Relaxed structures: Fm-3m MgO(100) on I-42m Cu2CdGeTe4(001)

4 cells of MgO(100) on 1 of Cu2CdGeTe4(001), with [01-1] along [100]; the film is strained by +4.0% and +4.0% in the plane and −1.9% along its normal. The learned potential PET-MAD placed the film on the substrate, for up to three pairs of terminations. DFT then relaxed up to 6 Å on each side of the interface, with the rest of the substrate held and the rest of the film rigid, and the same atoms of each slab alone.

The interface (4 Cd, 8 Cu, 4 Ge, 36 Mg, 36 O and 16 Te atoms), relaxed in r2SCAN+rVV10:
104
Lattice="6.1527 0 0 0 6.1527 0 0 0 53.76" pbc="T T F"
Cu 3.08 0.031 6.521
Te 4.927 1.585 6.561
Te 1.264 4.595 6.563
Cd 3.074 3.067 8.136
Ge 6.15 6.15 8.252
Te 1.471 1.457 9.862
Te 4.674 4.692 9.86
Cu 3.076 0 11.194
Cu 0 3.076 11.194
Te 4.527 1.626 12.535
Te 1.626 4.527 12.535
Cd 0 0 14.179
Ge 3.076 3.076 14.179
Te 1.626 1.626 15.823
Te 4.527 4.527 15.823
Cu 3.076 0 17.163
Cu 0 3.076 17.163
Te 4.702 1.45 18.504
Te 1.45 4.702 18.504
Ge 0 0 20.148
Cd 3.076 3.076 20.148
Te 1.45 1.45 21.792
Te 4.702 4.702 21.792
Cu 3.076 0 23.132
Cu 0 3.076 23.132
Te 4.529 1.628 24.455
Te 1.624 4.524 24.455
Ge 3.076 3.075 26.099
Cd 6.152 6.152 26.095
Te 1.71 1.54 27.715
Te 4.44 4.613 27.715
Cu 0 3.077 28.722
O 0.001 3.078 30.737
O 0.001 0.002 30.795
Mg 1.579 1.521 30.814
Mg 4.57 1.5 30.835
O 3.077 3.078 30.836
Mg 4.576 4.635 30.814
Mg 1.584 4.656 30.835
O 3.077 0.002 30.852
Mg 0.001 0.002 32.864
Mg 3.077 0.002 32.891
O 1.528 1.547 32.873
O 4.627 1.546 32.876
Mg 0.001 3.078 32.871
Mg 3.077 3.078 32.875
O 1.528 4.611 32.876
O 4.627 4.609 32.873
O 0.001 0.002 34.93
O 3.077 0.002 34.93
Mg 1.535 1.542 34.931
Mg 4.62 1.542 34.933
O 0.001 3.078 34.932
O 3.077 3.078 34.93
Mg 1.535 4.614 34.933
Mg 4.62 4.614 34.931
Mg 0.001 0.002 36.988
Mg 3.077 0.002 36.988
O 1.539 1.54 36.988
O 4.615 1.54 36.988
Mg 0.001 3.078 36.988
Mg 3.077 3.078 36.988
O 1.539 4.616 36.988
O 4.615 4.616 36.988
O 0.001 0.002 39.041
O 3.077 0.002 39.041
Mg 1.539 1.54 39.041
Mg 4.615 1.54 39.041
O 0.001 3.078 39.041
O 3.077 3.078 39.041
Mg 1.539 4.616 39.041
Mg 4.615 4.616 39.041
Mg 0.001 0.002 41.094
Mg 3.077 0.002 41.094
O 1.539 1.54 41.094
O 4.615 1.54 41.094
Mg 0.001 3.078 41.094
Mg 3.077 3.078 41.094
O 1.539 4.616 41.094
O 4.615 4.616 41.094
O -0.001 0.001 43.138
O 3.076 0.001 43.138
O -0.001 3.077 43.138
O 3.076 3.077 43.138
Mg 1.535 1.54 43.151
Mg 4.611 1.54 43.151
Mg 1.535 4.616 43.151
Mg 4.611 4.616 43.151
Mg 0.001 0.003 45.208
Mg 3.077 0.003 45.208
O 1.536 1.539 45.19
O 4.612 1.539 45.19
Mg 0.001 3.08 45.208
Mg 3.077 3.08 45.208
O 1.536 4.615 45.19
O 4.612 4.615 45.19
O -0.001 0.001 47.278
O 3.076 0.001 47.278
Mg 1.537 1.54 47.253
Mg 4.614 1.54 47.253
O -0.001 3.077 47.278
O 3.076 3.077 47.278
Mg 1.537 4.616 47.253
Mg 4.614 4.616 47.253

The strained slab of Fm-3m MgO(100) alone (36 Mg and 36 O atoms), relaxed in r2SCAN+rVV10:
72
Lattice="6.1527 0 0 0 6.1527 0 0 0 30.24" pbc="T T F"
O 0.003 0.003 6.872
O 3.08 0.003 6.872
Mg 1.541 1.542 6.918
Mg 4.618 1.541 6.918
O 0.003 3.08 6.872
O 3.08 3.08 6.872
Mg 1.542 4.618 6.918
Mg 4.618 4.618 6.918
Mg 0.003 0.003 8.949
Mg 3.08 0.003 8.949
Mg 0.003 3.08 8.949
Mg 3.08 3.08 8.949
O 1.542 1.542 8.958
O 4.618 1.542 8.958
O 1.542 4.618 8.958
O 4.618 4.618 8.958
O 0.004 0.003 11.01
O 3.08 0.003 11.01
Mg 1.542 1.542 11.011
Mg 4.618 1.542 11.011
O 0.004 3.08 11.01
O 3.08 3.08 11.01
Mg 1.542 4.618 11.011
Mg 4.618 4.618 11.011
Mg 0.004 0.003 13.067
Mg 3.08 0.003 13.067
O 1.542 1.542 13.067
O 4.618 1.542 13.067
Mg 0.004 3.08 13.067
Mg 3.08 3.08 13.067
O 1.542 4.618 13.067
O 4.618 4.618 13.067
O 0.004 0.003 15.12
O 3.08 0.003 15.12
Mg 1.542 1.542 15.12
Mg 4.618 1.542 15.12
O 0.004 3.08 15.12
O 3.08 3.08 15.12
Mg 1.542 4.618 15.12
Mg 4.618 4.618 15.12
Mg 0.004 0.003 17.173
Mg 3.08 0.003 17.173
O 1.542 1.542 17.173
O 4.618 1.542 17.173
Mg 0.004 3.08 17.173
Mg 3.08 3.08 17.173
O 1.542 4.618 17.173
O 4.618 4.618 17.173
O 0.002 0.003 19.217
O 3.078 0.003 19.217
Mg 1.537 1.541 19.23
Mg 4.614 1.541 19.23
O 0.002 3.079 19.217
O 3.078 3.079 19.217
Mg 1.537 4.618 19.23
Mg 4.614 4.618 19.23
Mg 0.003 0.005 21.287
Mg 3.08 0.005 21.287
O 1.539 1.54 21.269
O 4.615 1.54 21.269
Mg 0.003 3.081 21.287
Mg 3.08 3.081 21.287
O 1.539 4.617 21.269
O 4.615 4.617 21.269
Mg 1.54 1.542 23.332
Mg 4.616 1.542 23.332
Mg 1.54 4.618 23.332
Mg 4.616 4.618 23.332
O 0.002 0.003 23.357
O 3.078 0.003 23.357
O 0.002 3.079 23.357
O 3.078 3.079 23.357
